Relaxed structures: P42/nmc HfO2(100) on Fm-3m SnTe(110)

3 cells of HfO2(100) on 2 of SnTe(110), with [011] along [001]; the film is strained by +2.6% and +0.4% in the plane and −1.5% along its normal. The learned potential PET-MAD placed the film on the substrate, for up to three pairs of terminations. DFT then relaxed up to 6 Å on each side of the interface, with the rest of the substrate held and the rest of the film rigid, and the same atoms of each slab alone.

The interface (33 Hf, 66 O, 20 Sn and 20 Te atoms), relaxed in r2SCAN+rVV10:
139
Lattice="0 6.3372 0 -8.9622 0 0 0 0 53.76" pbc="T T F"
Te -6.725 6.263 6.563
Te -2.244 6.263 6.563
Sn -6.722 3.332 6.659
Sn -2.241 3.332 6.659
Sn -8.96 6.334 8.595
Sn -4.479 6.334 8.595
Te -4.484 3.12 8.67
Te -0.003 3.12 8.67
Te -6.722 0 11.048
Te -2.24 0 11.048
Sn -6.722 3.169 11.048
Sn -2.24 3.169 11.048
Sn -4.481 0 13.288
Sn 0 0 13.288
Te -4.481 3.169 13.288
Te 0 3.169 13.288
Te -6.722 0 15.529
Te -2.24 0 15.529
Sn -6.722 3.169 15.529
Sn -2.24 3.169 15.529
Sn -4.481 0 17.769
Sn 0 0 17.769
Te -4.481 3.169 17.769
Te 0 3.169 17.769
Te -6.722 0 20.01
Te -2.24 0 20.01
Sn -6.722 3.169 20.01
Sn -2.24 3.169 20.01
Sn -0.023 0.058 22.127
Sn -4.453 0.032 22.334
Te -4.463 3.167 22.275
Te -0.059 3.157 22.273
Te -6.699 6.329 24.387
Sn -2.295 3.186 24.476
Sn -6.777 3.324 24.554
Te -2.259 6.309 24.581
Sn -4.573 6.303 26.46
Te -8.957 3.742 26.747
Te -4.632 2.935 26.751
Sn -7.93 1.231 27.654
O -0.33 1.003 29.227
O -7.232 2.396 29.408
O -4.385 0.528 29.459
O -6.035 4.54 29.538
Hf -8.158 4.304 29.573
Hf -5.075 2.491 29.729
O -2.9 2.554 29.739
O -1.262 4.958 29.693
Hf -2.256 0.476 29.78
O -7.709 5.657 31.048
Hf -5.272 5.684 31.023
Hf -8.232 1.388 31.108
O -0.011 3.349 31.19
Hf -2.172 3.759 31.2
O -6.002 1.343 31.321
O -3.155 5.627 31.316
O -1.406 1.198 31.416
O -4.552 3.557 31.359
O -8.5 0.726 33.035
O -2.647 2.869 33.017
O -1.203 5.019 33.009
O -5.829 5.167 32.961
Hf -2.215 0.523 33.14
Hf -5.171 2.604 33.098
O -7.173 2.966 33.114
Hf -8.085 4.819 33.06
O -4.19 0.831 33.216
O -6.017 1.392 34.8
O -1.525 1.405 34.801
Hf -8.089 1.63 34.801
O -4.513 3.518 34.801
O -0.042 3.505 34.8
Hf -2.114 3.742 34.801
O -7.5 5.63 34.801
O -3.029 5.617 34.8
Hf -5.102 5.855 34.801
Hf -2.133 0.545 36.557
O -8.692 0.766 36.557
O -4.204 0.782 36.556
Hf -5.121 2.658 36.557
O -7.192 2.894 36.556
O -2.717 2.878 36.557
Hf -8.108 4.77 36.557
O -5.704 4.991 36.557
O -1.217 5.006 36.556
O -6.017 1.392 38.313
O -1.525 1.405 38.313
Hf -8.089 1.63 38.313
O -4.513 3.518 38.313
O -0.042 3.505 38.313
Hf -2.114 3.742 38.313
O -7.5 5.63 38.313
O -3.029 5.617 38.313
Hf -5.102 5.855 38.313
Hf -2.133 0.545 40.07
O -8.692 0.766 40.069
O -4.204 0.782 40.069
Hf -5.121 2.658 40.07
O -7.192 2.894 40.069
O -2.717 2.878 40.069
Hf -8.108 4.77 40.07
O -5.704 4.991 40.069
O -1.217 5.006 40.069
O -6.017 1.392 41.825
O -1.525 1.405 41.825
Hf -8.089 1.63 41.825
O -4.513 3.518 41.825
O -0.042 3.505 41.825
Hf -2.114 3.742 41.825
O -7.5 5.63 41.825
O -3.029 5.617 41.825
Hf -5.102 5.855 41.825
Hf -2.174 0.511 43.477
O -4.181 0.83 43.46
Hf -5.162 2.624 43.477
O -7.168 2.943 43.46
Hf -8.149 4.736 43.477
O -1.193 5.055 43.46
O -8.658 0.797 43.636
O -2.683 2.91 43.636
O -5.67 5.022 43.636
O -6.168 1.175 45.401
O -1.649 1.216 45.373
O -4.637 3.329 45.373
O -0.193 3.288 45.401
O -7.624 5.441 45.373
O -3.18 5.4 45.401
Hf -8.335 1.274 45.655
Hf -2.361 3.386 45.655
Hf -5.348 5.499 45.655
Hf -2.397 0.174 46.899
Hf -5.385 2.287 46.899
Hf -8.372 4.399 46.899
O -0.141 0.179 47.168
O -4.529 0.321 47.215
O -3.128 2.291 47.168
O -7.517 2.433 47.215
O -6.116 4.404 47.168
O -1.542 4.546 47.215

The strained slab of P42/nmc HfO2(100) alone (33 Hf and 66 O atoms), relaxed in r2SCAN+rVV10:
99
Lattice="0 6.3372 0 -8.9622 0 0 0 0 32" pbc="T T F"
O -4.54 0.316 7.116
O -7.527 2.429 7.116
O -1.553 4.541 7.116
O -0.154 0.177 7.157
O -3.142 2.29 7.157
O -6.129 4.402 7.157
Hf -2.402 0.17 7.428
Hf -5.389 2.283 7.428
Hf -8.377 4.395 7.428
Hf -8.343 1.274 8.669
Hf -2.369 3.386 8.669
Hf -5.356 5.499 8.669
O -6.171 1.179 8.928
O -1.655 1.225 8.941
O -4.642 3.337 8.941
O -0.196 3.291 8.928
O -7.629 5.45 8.941
O -3.184 5.404 8.928
O -8.68 0.79 10.683
O -2.705 2.902 10.683
O -5.692 5.015 10.683
Hf -2.176 0.501 10.834
Hf -5.163 2.614 10.834
Hf -8.15 4.726 10.834
O -4.19 0.818 10.852
O -7.177 2.93 10.852
O -1.202 5.042 10.852
O -6.024 1.389 12.487
O -1.532 1.402 12.488
Hf -8.096 1.626 12.488
O -4.52 3.514 12.488
O -0.049 3.501 12.487
Hf -2.121 3.739 12.488
O -7.507 5.627 12.488
O -3.036 5.614 12.487
Hf -5.109 5.851 12.488
Hf -2.14 0.542 14.244
O -8.699 0.763 14.244
O -4.211 0.778 14.243
Hf -5.128 2.654 14.244
O -7.199 2.891 14.243
O -2.724 2.875 14.244
Hf -8.115 4.767 14.244
O -5.711 4.987 14.244
O -1.224 5.003 14.243
O -6.024 1.389 16
O -1.532 1.402 16
Hf -8.096 1.626 16
O -4.52 3.514 16
O -0.049 3.501 16
Hf -2.121 3.739 16
O -7.507 5.627 16
O -3.036 5.614 16
Hf -5.109 5.851 16
Hf -2.14 0.542 17.757
O -8.699 0.763 17.756
O -4.211 0.778 17.756
Hf -5.128 2.654 17.757
O -7.199 2.891 17.756
O -2.724 2.875 17.756
Hf -8.115 4.767 17.757
O -5.711 4.987 17.756
O -1.224 5.003 17.756
O -6.024 1.389 19.512
O -1.532 1.402 19.512
Hf -8.096 1.626 19.512
O -4.52 3.514 19.512
O -0.049 3.501 19.512
Hf -2.121 3.739 19.512
O -7.507 5.627 19.512
O -3.036 5.614 19.512
Hf -5.109 5.851 19.512
O -4.188 0.827 21.147
O -7.175 2.939 21.147
O -1.2 5.052 21.147
Hf -2.181 0.508 21.164
Hf -5.168 2.62 21.164
Hf -8.156 4.733 21.164
O -8.665 0.794 21.323
O -2.69 2.906 21.323
O -5.678 5.019 21.323
O -6.175 1.172 23.088
O -1.656 1.213 23.06
O -4.644 3.325 23.06
O -0.2 3.284 23.088
O -7.631 5.438 23.06
O -3.187 5.396 23.088
Hf -8.342 1.271 23.342
Hf -2.368 3.383 23.342
Hf -5.355 5.495 23.342
Hf -2.404 0.171 24.586
Hf -5.391 2.283 24.586
Hf -8.379 4.396 24.586
O -0.148 0.175 24.855
O -4.536 0.318 24.902
O -3.135 2.288 24.855
O -7.524 2.43 24.902
O -6.123 4.4 24.855
O -1.549 4.542 24.902
